Relaxed structures from a DFT study of CH4 adsorbed on fluorinated bixbyite Y2O3(111), with 3.1 bridging F per nm²

They can include metastable forms and reference structures, such as a clean host or a free molecule. Learned potentials proposed many of the starting structures, and made any amorphous part.

A slab (CF12H4O66Y48), relaxed in r2SCAN+rVV10 with the first 43 atoms held:
131
Lattice="14.9658 0 0 -7.4829 12.9608 0 0 0 26" pbc="T T F"
F 4.047 0.017 5.001
F 12.923 3.493 5
F 5.474 9.456 5.006
F 0.049 6.609 5.212
F -1.782 9.61 5.212
F 1.732 9.696 5.212
O 3.622 6.319 5.573
O -3.82 6.661 5.574
O 0.197 12.935 5.573
O 10.936 0.109 5.799
O 9.258 3.16 5.781
O 2.113 3.43 5.799
O 5.593 3.358 5.781
O 7.597 6.435 5.781
O 9.4 9.412 5.8
Y -1.974 5.538 6.064
Y 3.67 8.479 6.064
Y -1.698 11.896 6.064
Y 3.773 2.04 6.223
Y 7.346 2.067 6.154
Y 11.31 2.242 6.223
Y 9.499 5.325 6.154
Y 5.602 5.561 6.154
Y 7.366 8.671 6.223
Y 0 8.637 6.348
Y 1.764 5.469 6.401
Y -3.626 8.694 6.401
Y 1.86 11.75 6.401
Y 0.272 2.369 6.498
Y -5.563 11.536 6.499
Y 5.291 12.004 6.497
O 1.866 0.789 6.745
O 13.347 1.215 6.743
O 7.237 10.947 6.746
O 5.519 0.789 7.097
O 11.52 4.381 7.097
O -0.263 4.499 7.071
O 5.409 7.783 7.095
O 3.713 10.479 7.072
O -3.451 10.934 7.072
O -1.658 7.551 7.281
O 1.77 7.746 7.28
O -0.112 10.617 7.281
O 7.582 2.316 8.3
O 5.7 5.232 8.299
O 9.165 5.404 8.299
O 11.04 1.946 8.46
O 3.651 2.422 8.461
O 7.757 8.584 8.46
O 2.038 5.148 8.616
O -4.041 8.617 8.617
O 2.002 12.147 8.617
O 0.25 2.142 8.719
O -5.749 11.669 8.72
O 5.499 12.101 8.719
Y 2.118 0.931 9.098
Y 13.098 1.363 9.097
Y 7.233 10.657 9.098
Y 5.634 1.335 9.188
Y 10.99 4.207 9.187
Y 5.824 7.41 9.186
Y 0.004 4.322 9.3
Y 7.483 4.317 9.347
Y -3.739 10.792 9.301
Y 3.734 10.799 9.3
Y 9.147 1.225 9.457
Y 3.973 4.422 9.456
Y 1.875 7.277 9.508
Y 9.328 7.305 9.456
Y -2.116 7.694 9.508
Y 0.24 10.941 9.509
O -0.24 6.488 9.881
O 1.981 9.504 9.882
O -1.742 9.92 9.882
O 4.03 0.011 9.997
O 12.939 3.48 9.996
O 5.48 9.461 9.996
O 7.21 0.06 10.171
O 11.305 6.209 10.169
O 3.933 6.682 10.169
O 5.79 3.223 10.375
O 9.276 3.399 10.375
O 7.381 6.331 10.374
O 13.19 0.876 11.33
O 1.649 1.095 11.33
O 7.609 10.981 11.33
O 9.559 0.852 11.548
O 0.273 4.142 11.524
O 3.443 4.252 11.547
O 9.446 7.848 11.547
O -4.03 10.649 11.524
O 3.757 11.121 11.524
O 1.635 7.434 11.825
O -1.861 7.823 11.825
O 0.224 10.653 11.828
Y -0.242 6.265 12.115
Y 2.176 9.614 12.115
Y -1.935 10.032 12.116
Y -1.758 3.164 12.203
Y 5.618 9.852 12.203
Y -3.861 12.896 12.204
Y 7.483 12.958 12.257
Y 3.649 6.399 12.397
Y -3.763 6.596 12.397
Y 0.114 12.915 12.398
Y 11.308 0.15 12.549
Y 1.961 3.089 12.549
Y 9.363 3.065 12.525
Y 5.458 3.314 12.525
Y 7.626 6.572 12.524
Y 9.179 9.713 12.549
O -2.091 5.208 12.817
O 4.015 8.542 12.817
O -1.926 12.162 12.817
O 7.363 2.19 12.887
O 9.384 5.277 12.886
O 5.701 5.484 12.887
O 3.806 1.964 13.059
O 11.359 2.31 13.059
O 7.283 8.678 13.059
F -0.055 2.031 13.4
F 5.749 11.894 13.4
F -5.695 11.988 13.401
F 1.955 5.191 13.585
F -3.961 8.668 13.584
F 2.008 12.053 13.585
H 0.812 7.953 14.437
H -0.967 8.179 14.433
H 0.118 9.603 14.446
C -0.014 8.574 14.791
H -0.017 8.567 15.879

A slab (CF12H4O66Y48), relaxed in r2SCAN+rVV10 with the first 43 atoms held:
131
Lattice="14.9658 0 0 -7.4829 12.9608 0 0 0 26" pbc="T T F"
F 4.047 0.017 5.001
F 12.923 3.493 5
F 5.474 9.456 5.006
F 0.049 6.609 5.212
F -1.782 9.61 5.212
F 1.732 9.696 5.212
O 3.622 6.319 5.573
O -3.82 6.661 5.574
O 0.197 12.935 5.573
O 10.936 0.109 5.799
O 9.258 3.16 5.781
O 2.113 3.43 5.799
O 5.593 3.358 5.781
O 7.597 6.435 5.781
O 9.4 9.412 5.8
Y -1.974 5.538 6.064
Y 3.67 8.479 6.064
Y -1.698 11.896 6.064
Y 3.773 2.04 6.223
Y 7.346 2.067 6.154
Y 11.31 2.242 6.223
Y 9.499 5.325 6.154
Y 5.602 5.561 6.154
Y 7.366 8.671 6.223
Y 0 8.637 6.348
Y 1.764 5.469 6.401
Y -3.626 8.694 6.401
Y 1.86 11.75 6.401
Y 0.272 2.369 6.498
Y -5.563 11.536 6.499
Y 5.291 12.004 6.497
O 1.866 0.789 6.745
O 13.347 1.215 6.743
O 7.237 10.947 6.746
O 5.519 0.789 7.097
O 11.52 4.381 7.097
O -0.263 4.499 7.071
O 5.409 7.783 7.095
O 3.713 10.479 7.072
O -3.451 10.934 7.072
O -1.658 7.551 7.281
O 1.77 7.746 7.28
O -0.112 10.617 7.281
O 7.581 2.317 8.299
O 5.696 5.232 8.299
O 9.163 5.401 8.297
O 11.041 1.947 8.459
O 3.65 2.421 8.461
O 7.755 8.583 8.458
O 2.034 5.15 8.617
O -4.041 8.619 8.617
O 2.004 12.149 8.615
O 0.25 2.143 8.719
O -5.748 11.667 8.721
O 5.501 12.102 8.718
Y 2.118 0.93 9.098
Y 13.098 1.363 9.096
Y 7.234 10.657 9.097
Y 5.634 1.333 9.188
Y 10.99 4.209 9.187
Y 5.819 7.41 9.187
Y 0.002 4.322 9.3
Y 7.48 4.317 9.346
Y -3.738 10.789 9.306
Y 3.738 10.801 9.297
Y 9.325 7.304 9.45
Y 9.148 1.228 9.453
Y 3.97 4.422 9.456
Y 1.87 7.277 9.509
Y -2.121 7.699 9.511
Y 0.245 10.945 9.505
O -0.246 6.49 9.884
O 1.986 9.503 9.878
O -1.734 9.922 9.88
O 4.029 0.007 9.997
O 12.939 3.48 9.995
O 5.479 9.462 9.994
O 7.214 0.062 10.168
O 11.303 6.211 10.167
O 3.925 6.683 10.172
O 5.789 3.222 10.374
O 9.276 3.4 10.372
O 7.375 6.329 10.371
O 13.192 0.878 11.329
O 1.649 1.093 11.329
O 7.608 10.981 11.329
O 9.564 0.856 11.543
O 0.271 4.145 11.525
O 3.443 4.25 11.545
O 9.435 7.848 11.534
O -4.018 10.637 11.541
O 3.76 11.125 11.521
O 1.62 7.44 11.844
O -1.873 7.834 11.841
O 0.241 10.662 11.826
Y -0.257 6.265 12.111
Y 2.188 9.615 12.105
Y -1.908 10.049 12.117
Y -1.758 3.163 12.202
Y 5.622 9.855 12.2
Y -3.862 12.895 12.204
Y -7.482 12.957 12.257
Y 3.643 6.396 12.404
Y -3.779 6.594 12.4
Y 0.123 12.926 12.396
Y 11.31 0.154 12.549
Y 9.365 3.068 12.522
Y 5.456 3.313 12.524
Y 7.618 6.572 12.521
Y 1.961 3.088 12.55
Y 9.176 9.704 12.553
O -2.101 5.206 12.811
O 4.021 8.54 12.808
O -1.918 12.182 12.806
O 7.366 2.195 12.886
O 9.374 5.276 12.883
O 5.694 5.483 12.887
O 3.805 1.962 13.061
O 11.36 2.312 13.06
O 7.277 8.676 13.058
F -0.054 2.03 13.4
F 5.749 11.896 13.4
F -5.695 11.986 13.4
F 1.974 5.173 13.594
F -4.066 8.595 13.638
F 2.013 12.075 13.589
H -0.279 9.644 14.255
H -1.863 8.853 14.645
C -1.064 9.507 15.004
H -1.472 10.481 15.265
H -0.616 9.047 15.882

A slab (CF12H4O66Y48), relaxed in r2SCAN+rVV10 with the first 43 atoms held:
131
Lattice="14.9658 0 0 -7.4829 12.9608 0 0 0 26" pbc="T T F"
F 4.047 0.017 5.001
F 12.923 3.493 5
F 5.474 9.456 5.006
F 0.049 6.609 5.212
F -1.782 9.61 5.212
F 1.732 9.696 5.212
O 3.622 6.319 5.573
O -3.82 6.661 5.574
O 0.197 12.935 5.573
O 10.936 0.109 5.799
O 9.258 3.16 5.781
O 2.113 3.43 5.799
O 5.593 3.358 5.781
O 7.597 6.435 5.781
O 9.4 9.412 5.8
Y -1.974 5.538 6.064
Y 3.67 8.479 6.064
Y -1.698 11.896 6.064
Y 3.773 2.04 6.223
Y 7.346 2.067 6.154
Y 11.31 2.242 6.223
Y 9.499 5.325 6.154
Y 5.602 5.561 6.154
Y 7.366 8.671 6.223
Y 0 8.637 6.348
Y 1.764 5.469 6.401
Y -3.626 8.694 6.401
Y 1.86 11.75 6.401
Y 0.272 2.369 6.498
Y -5.563 11.536 6.499
Y 5.291 12.004 6.497
O 1.866 0.789 6.745
O 13.347 1.215 6.743
O 7.237 10.947 6.746
O 5.519 0.789 7.097
O 11.52 4.381 7.097
O -0.263 4.499 7.071
O 5.409 7.783 7.095
O 3.713 10.479 7.072
O -3.451 10.934 7.072
O -1.658 7.551 7.281
O 1.77 7.746 7.28
O -0.112 10.617 7.281
O 7.582 2.316 8.3
O 5.701 5.232 8.299
O 9.165 5.404 8.299
O 11.04 1.946 8.46
O 3.651 2.422 8.461
O 7.758 8.584 8.46
O 2.038 5.148 8.616
O -4.041 8.617 8.617
O 2.002 12.147 8.617
O 0.25 2.142 8.719
O -5.749 11.669 8.72
O 5.499 12.101 8.719
Y 2.118 0.932 9.098
Y 13.098 1.363 9.097
Y 7.233 10.657 9.098
Y 5.635 1.335 9.188
Y 10.99 4.207 9.187
Y 5.825 7.41 9.186
Y 0.004 4.322 9.3
Y 7.483 4.317 9.347
Y -3.739 10.792 9.301
Y 3.734 10.799 9.3
Y 9.147 1.225 9.457
Y 3.973 4.422 9.456
Y 1.875 7.277 9.508
Y 9.329 7.305 9.456
Y -2.115 7.694 9.509
Y 0.241 10.941 9.509
O -0.24 6.488 9.881
O 1.981 9.504 9.881
O -1.742 9.92 9.883
O 4.03 0.011 9.997
O 12.939 3.48 9.996
O 5.479 9.461 9.996
O 7.21 0.06 10.171
O 11.306 6.209 10.17
O 3.934 6.681 10.169
O 5.79 3.223 10.375
O 9.277 3.399 10.375
O 7.381 6.331 10.374
O 13.19 0.876 11.33
O 1.649 1.095 11.33
O 7.609 10.981 11.33
O 9.559 0.852 11.548
O 0.273 4.141 11.523
O 3.444 4.252 11.548
O 9.446 7.848 11.548
O -4.03 10.649 11.524
O 3.756 11.121 11.525
O 1.637 7.433 11.823
O -1.858 7.823 11.827
O 0.225 10.653 11.829
Y -0.24 6.264 12.116
Y 2.176 9.613 12.114
Y -1.935 10.033 12.116
Y -1.758 3.164 12.203
Y 5.619 9.852 12.203
Y -3.861 12.896 12.204
Y 7.483 12.958 12.257
Y 3.65 6.399 12.396
Y -3.762 6.596 12.398
Y 0.114 12.916 12.399
Y 11.307 0.15 12.549
Y 1.961 3.088 12.549
Y 9.364 3.066 12.525
Y 5.459 3.314 12.525
Y 7.627 6.572 12.524
Y 9.179 9.713 12.549
O -2.09 5.208 12.817
O 4.016 8.541 12.818
O -1.925 12.163 12.817
O 7.364 2.19 12.887
O 9.385 5.277 12.887
O 5.701 5.483 12.887
O 3.806 1.964 13.06
O 11.359 2.31 13.059
O 7.283 8.678 13.059
F -0.054 2.031 13.4
F 5.749 11.894 13.4
F -5.695 11.988 13.401
F 1.952 5.193 13.583
F -3.96 8.669 13.584
F 2.007 12.057 13.587
H 0.87 7.943 14.438
H -0.908 8.172 14.44
H 0.175 9.595 14.452
C 0.047 8.566 14.796
H 0.047 8.556 15.883

A slab (CF12H4O66Y48), relaxed in r2SCAN+rVV10 with the first 43 atoms held:
131
Lattice="14.9658 0 0 -7.4829 12.9608 0 0 0 26" pbc="T T F"
F 4.047 0.017 5.001
F 12.923 3.493 5
F 5.474 9.456 5.006
F 0.049 6.609 5.212
F -1.782 9.61 5.212
F 1.732 9.696 5.212
O 3.622 6.319 5.573
O -3.82 6.661 5.574
O 0.197 12.935 5.573
O 10.936 0.109 5.799
O 9.258 3.16 5.781
O 2.113 3.43 5.799
O 5.593 3.358 5.781
O 7.597 6.435 5.781
O 9.4 9.412 5.8
Y -1.974 5.538 6.064
Y 3.67 8.479 6.064
Y -1.698 11.896 6.064
Y 3.773 2.04 6.223
Y 7.346 2.067 6.154
Y 11.31 2.242 6.223
Y 9.499 5.325 6.154
Y 5.602 5.561 6.154
Y 7.366 8.671 6.223
Y 0 8.637 6.348
Y 1.764 5.469 6.401
Y -3.626 8.694 6.401
Y 1.86 11.75 6.401
Y 0.272 2.369 6.498
Y -5.563 11.536 6.499
Y 5.291 12.004 6.497
O 1.866 0.789 6.745
O 13.347 1.215 6.743
O 7.237 10.947 6.746
O 5.519 0.789 7.097
O 11.52 4.381 7.097
O -0.263 4.499 7.071
O 5.409 7.783 7.095
O 3.713 10.479 7.072
O -3.451 10.934 7.072
O -1.658 7.551 7.281
O 1.77 7.746 7.28
O -0.112 10.617 7.281
O 7.582 2.318 8.299
O 5.698 5.233 8.3
O 9.164 5.404 8.298
O 11.04 1.946 8.46
O 3.65 2.423 8.461
O 7.756 8.583 8.46
O 2.036 5.151 8.617
O -4.042 8.618 8.617
O 2.003 12.148 8.617
O 0.25 2.142 8.719
O -5.748 11.668 8.72
O 5.5 12.101 8.718
Y 2.118 0.931 9.099
Y 13.098 1.363 9.097
Y 7.234 10.657 9.098
Y 5.634 1.336 9.187
Y 10.989 4.208 9.187
Y 5.821 7.41 9.187
Y 0.004 4.321 9.299
Y 7.481 4.318 9.347
Y -3.737 10.791 9.303
Y 3.736 10.8 9.299
Y 9.147 1.227 9.455
Y 3.971 4.423 9.457
Y 1.872 7.279 9.51
Y 9.326 7.305 9.454
Y -2.119 7.696 9.508
Y 0.241 10.943 9.507
O -0.242 6.488 9.881
O 1.983 9.504 9.882
O -1.739 9.92 9.881
O 4.031 0.01 9.998
O 12.939 3.48 9.995
O 5.48 9.462 9.995
O 7.211 0.063 10.168
O 11.303 6.209 10.168
O 3.926 6.685 10.173
O 5.789 3.224 10.375
O 9.276 3.399 10.374
O 7.378 6.331 10.374
O 13.191 0.876 11.33
O 1.65 1.093 11.33
O 7.61 10.981 11.33
O 9.56 0.853 11.547
O 0.273 4.143 11.524
O 3.443 4.253 11.547
O 9.443 7.848 11.545
O -4.025 10.645 11.53
O 3.76 11.125 11.521
O 1.622 7.442 11.844
O -1.866 7.822 11.824
O 0.229 10.661 11.822
Y -0.252 6.264 12.109
Y 2.179 9.622 12.114
Y -1.925 10.034 12.119
Y -1.757 3.163 12.203
Y 5.62 9.853 12.202
Y -3.859 12.895 12.205
Y -7.482 12.957 12.257
Y 3.644 6.401 12.404
Y -3.768 6.595 12.396
Y 0.115 12.921 12.394
Y 11.309 0.151 12.549
Y 9.364 3.067 12.524
Y 5.457 3.316 12.524
Y 7.622 6.573 12.524
Y 1.963 3.088 12.55
Y 9.179 9.711 12.55
O -2.096 5.205 12.815
O 4.016 8.544 12.813
O -1.921 12.164 12.819
O 7.364 2.193 12.886
O 9.38 5.277 12.886
O 5.697 5.487 12.888
O 3.808 1.963 13.058
O 11.36 2.31 13.06
O 7.282 8.678 13.059
F -0.054 2.031 13.4
F 5.749 11.895 13.401
F -5.694 11.987 13.401
F 1.968 5.179 13.592
F -3.98 8.648 13.599
F 2.01 12.049 13.581
H -0.375 10.036 14.448
H 0.186 8.345 14.574
H -1.569 8.685 14.597
C -0.583 9.056 14.884
H -0.554 9.154 15.966
